Relaxed structures from a DFT study of these cases:
- the B step (close-packed, with a triangular microfacet) on the (111) surface of CoSi2; fluorite structure, unreconstructed, terrace ending in a whole Si-Co-Si layer, one layer high, from the vicinal (221) surface with terraces 10.8 Å wide
- the (221) surface of CoSi2; fluorite structure, unreconstructed, terrace ending in a whole Si-Co-Si layer, vicinal to (111)

They can include metastable forms, forms that only their symmetry keeps from distorting, and reference structures, such as a clean host or a free molecule. Many lattices were held, and may come from another functional.

A slab (20 Co and 40 Si atoms), relaxed in PBEsol:
60
Lattice="3.7571 0 0 0 11.2714 0 0 0 29.7" pbc="T T F"
Si 2.818 5.317 6.125
Co 0.939 4.015 6.452
Si 2.818 2.819 6.956
Si 0.939 8.42 6.984
Co 2.818 7.198 7.32
Si 0.939 5.925 7.744
Si 2.818 0.308 7.777
Co 0.939 10.371 8.156
Si 2.818 9.088 8.636
Si 0.939 3.441 8.656
Co 2.818 2.195 9.139
Si 0.939 0.938 9.547
Si 2.818 6.579 9.518
Co 0.939 5.327 9.973
Si 2.818 4.088 10.436
Si 0.939 9.718 10.372
Co 2.818 8.465 10.843
Si 2.818 1.555 11.339
Si 0.939 7.213 11.3
Co 0.939 0.295 11.755
Si 0.939 4.702 12.193
Si 2.818 10.322 12.196
Co 2.818 3.446 12.637
Si 0.939 2.189 13.076
Si 2.818 7.828 13.063
Co 0.939 6.573 13.522
Si 2.818 5.326 13.963
Si 0.939 10.959 13.971
Co 2.818 9.7 14.407
Si 0.939 8.45 14.844
Si 2.818 2.821 14.856
Co 0.939 1.572 15.293
Si 2.818 0.312 15.729
Si 0.939 5.946 15.737
Co 2.818 4.698 16.178
Si 0.939 3.444 16.637
Si 2.818 9.082 16.624
Co 0.939 7.826 17.063
Si 0.939 0.949 17.504
Si 2.818 6.57 17.507
Co 2.818 10.976 17.945
Si 2.818 4.058 18.4
Si 0.939 9.717 18.361
Co 0.939 2.807 18.857
Si 2.818 1.553 19.328
Si 0.939 7.183 19.264
Co 2.818 5.944 19.727
Si 0.939 4.693 20.182
Si 2.818 10.333 20.153
Co 0.939 9.076 20.561
Si 2.818 7.83 21.044
Si 0.939 2.184 21.064
Co 2.818 0.9 21.544
Si 0.939 10.964 21.923
Si 2.818 5.346 21.956
Co 0.939 4.073 22.38
Si 2.818 2.852 22.716
Si 0.939 8.452 22.744
Co 2.818 7.256 23.248
Si 0.939 5.955 23.575

A slab (14 Co and 28 Si atoms), relaxed in PBEsol:
42
Lattice="3.7571 0 0 0 11.2714 0 0 0 24.4" pbc="T T F"
Si 0.939 3.437 6.131
Co 2.818 2.121 6.441
Si 0.939 0.933 6.959
Si 2.818 6.517 7.034
Co 0.939 5.303 7.36
Si 2.818 4.022 7.744
Si 0.939 9.657 7.818
Co 2.818 8.461 8.206
Si 2.818 1.536 8.649
Si 0.939 7.185 8.669
Co 0.939 0.288 9.127
Si 0.939 4.676 9.553
Si 2.818 10.317 9.563
Co 2.818 3.419 9.973
Si 0.939 2.184 10.418
Si 2.818 7.82 10.418
Co 0.939 6.562 10.88
Si 2.818 5.313 11.292
Si 0.939 10.948 11.345
Co 2.818 9.685 11.772
Si 2.818 2.828 12.205
Si 0.939 8.443 12.195
Co 0.939 1.587 12.628
Si 2.818 0.323 13.055
Si 0.939 5.959 13.108
Co 2.818 4.71 13.52
Si 0.939 3.452 13.982
Si 2.818 9.088 13.982
Co 0.939 7.853 14.427
Si 0.939 0.955 14.837
Si 2.818 6.595 14.847
Co 2.818 10.983 15.273
Si 2.818 4.086 15.731
Si 0.939 9.735 15.751
Co 0.939 2.81 16.194
Si 2.818 1.614 16.582
Si 0.939 7.249 16.656
Co 2.818 5.968 17.04
Si 0.939 4.754 17.366
Si 2.818 10.338 17.441
Co 0.939 9.15 17.959
Si 2.818 7.834 18.269

A slab (19 Co and 40 Si atoms), relaxed in PBEsol:
59
Lattice="3.7571 0 0 0 11.2714 0 0 0 28.8" pbc="T T F"
Si 1.879 1.23 5.957
Si 0 6.896 6.133
Co 1.879 5.6 6.408
Si 0 4.367 6.894
Si 1.879 10.043 6.913
Co 0 8.813 7.312
Si 0 1.917 7.615
Si 1.879 7.509 7.717
Co 1.879 0.714 8.182
Si 1.879 4.997 8.604
Si 0 10.695 8.657
Co 0 3.732 9.081
Si 0 8.146 9.506
Si 1.879 2.505 9.594
Co 1.879 6.879 9.933
Si 1.879 0.009 10.395
Si 0 5.63 10.399
Co 0 10.014 10.855
Si 0 3.12 11.302
Si 1.879 8.759 11.281
Co 1.879 1.862 11.782
Si 0 0.617 12.189
Si 1.879 6.262 12.162
Co 0 5.008 12.616
Si 1.879 3.762 13.077
Si 0 9.388 13.068
Co 1.879 8.129 13.504
Si 1.879 1.255 13.984
Si 0 6.88 13.953
Co 0 0 14.4
Si 0 4.392 14.847
Si 1.879 10.016 14.816
Co 1.879 3.143 15.296
Si 0 1.884 15.732
Si 1.879 7.51 15.723
Co 0 6.264 16.184
Si 1.879 5.01 16.638
Si 0 10.655 16.611
Co 1.879 9.409 17.018
Si 1.879 2.513 17.519
Si 0 8.151 17.498
Co 0 1.257 17.945
Si 0 5.641 18.401
Si 1.879 11.263 18.405
Co 1.879 4.393 18.867
Si 1.879 8.766 19.206
Si 0 3.125 19.294
Co 0 7.539 19.719
Si 0 0.576 20.143
Si 1.879 6.275 20.196
Co 1.879 10.557 20.618
Si 1.879 3.762 21.083
Si 0 9.355 21.185
Co 0 2.458 21.488
Si 1.879 1.228 21.887
Si 0 6.905 21.906
Co 1.879 5.672 22.392
Si 0 4.375 22.667
Si 1.879 10.041 22.843

A slab (13 Co and 28 Si atoms), relaxed in PBEsol:
41
Lattice="3.7571 0 0 0 11.2714 0 0 0 23.5" pbc="T T F"
Si 0 10.555 5.995
Si 1.879 4.999 6.157
Co 0 3.71 6.423
Si 1.879 2.476 6.893
Si 0 8.14 6.926
Co 1.879 6.913 7.338
Si 1.879 0.006 7.627
Si 0 5.617 7.736
Co 0 10.069 8.23
Si 0 3.115 8.619
Si 1.879 8.791 8.686
Co 1.879 1.843 9.07
Si 1.879 6.265 9.538
Si 0 0.624 9.57
Co 0 4.997 9.954
Si 1.879 3.745 10.384
Si 0 9.382 10.432
Co 1.879 8.126 10.899
Si 1.879 1.25 11.299
Si 0 6.872 11.307
Co 0 0 11.75
Si 0 4.399 12.193
Si 1.879 10.022 12.201
Co 1.879 3.145 12.601
Si 0 1.89 13.068
Si 1.879 7.527 13.116
Co 0 6.274 13.546
Si 0 10.647 13.93
Si 1.879 5.006 13.962
Co 1.879 9.429 14.43
Si 1.879 2.481 14.814
Si 0 8.156 14.881
Co 0 1.203 15.27
Si 0 5.654 15.764
Si 1.879 11.266 15.873
Co 1.879 4.358 16.162
Si 0 3.131 16.574
Si 1.879 8.795 16.607
Co 0 7.561 17.077
Si 1.879 6.272 17.343
Si 0 0.716 17.505

A slab (20 Co and 38 Si atoms), relaxed in PBEsol:
58
Lattice="3.7571 0 0 0 11.2714 0 0 0 28.8" pbc="T T F"
Co 0.939 4.258 6.07
Si 2.818 3.16 6.5
Si 0.939 8.451 6.528
Co 2.818 7.115 6.829
Si 2.818 0.277 7.38
Si 0.939 5.978 7.429
Co 0.939 10.341 7.718
Si 0.939 3.487 8.201
Si 2.818 9.036 8.156
Co 2.818 2.233 8.569
Si 0.939 0.949 9.069
Si 2.818 6.567 9.086
Co 0.939 5.32 9.582
Si 0.939 9.718 9.928
Si 2.818 4.061 10.016
Co 2.818 8.453 10.379
Si 2.818 1.569 10.821
Si 0.939 7.221 10.874
Co 0.939 0.314 11.283
Si 2.818 10.331 11.717
Si 0.939 4.679 11.779
Co 2.818 3.412 12.206
Si 0.939 2.17 12.641
Si 2.818 7.831 12.615
Co 0.939 6.57 13.078
Si 2.818 5.316 13.51
Si 0.939 10.966 13.508
Co 2.818 9.714 13.936
Si 2.818 2.808 14.423
Si 0.939 8.463 14.377
Co 0.939 1.558 14.864
Si 2.818 0.306 15.292
Si 0.939 5.956 15.29
Co 2.818 4.702 15.722
Si 0.939 3.441 16.185
Si 2.818 9.101 16.159
Co 0.939 7.859 16.594
Si 2.818 6.593 17.021
Si 0.939 0.94 17.083
Co 2.818 10.957 17.517
Si 2.818 4.05 17.926
Si 0.939 9.703 17.979
Co 0.939 2.819 18.421
Si 0.939 7.21 18.784
Si 2.818 1.553 18.872
Co 2.818 5.951 19.218
Si 0.939 4.705 19.714
Si 2.818 10.322 19.731
Co 0.939 9.038 20.231
Si 0.939 2.235 20.644
Si 2.818 7.785 20.599
Co 2.818 0.93 21.082
Si 2.818 5.293 21.371
Si 0.939 10.994 21.42
Co 0.939 4.157 21.971
Si 2.818 2.82 22.272
Si 0.939 8.112 22.3
Co 2.818 7.013 22.73

A slab (15 Co and 28 Si atoms), relaxed in PBEsol:
43
Lattice="3.7571 0 0 0 11.2714 0 0 0 24.4" pbc="T T F"
Co 1.879 0.804 6.082
Si 0 10.979 6.51
Si 1.879 4.959 6.568
Co 0 3.637 6.883
Si 0 8.063 7.412
Si 1.879 2.509 7.454
Co 1.879 6.851 7.754
Si 1.879 0.021 8.214
Si 0 5.557 8.19
Co 0 10.036 8.572
Si 0 3.103 9.131
Si 1.879 8.757 9.063
Co 1.879 1.853 9.599
Si 0 0.604 10.007
Si 1.879 6.247 9.97
Co 0 4.986 10.427
Si 0 9.398 10.832
Si 1.879 3.757 10.901
Co 1.879 8.142 11.28
Si 0 6.885 11.728
Si 1.879 1.254 11.807
Co 0 0 12.2
Si 1.879 10.017 12.593
Si 0 4.386 12.672
Co 1.879 3.129 13.12
Si 1.879 7.514 13.499
Si 0 1.873 13.568
Co 0 6.285 13.973
Si 1.879 5.024 14.43
Si 0 10.667 14.393
Co 1.879 9.419 14.801
Si 1.879 2.514 15.337
Si 0 8.169 15.269
Co 0 1.235 15.828
Si 0 5.714 16.21
Si 1.879 11.25 16.186
Co 1.879 4.42 16.646
Si 1.879 8.762 16.946
Si 0 3.209 16.988
Co 0 7.635 17.517
Si 1.879 6.312 17.832
Si 0 0.293 17.89
Co 1.879 10.468 18.318
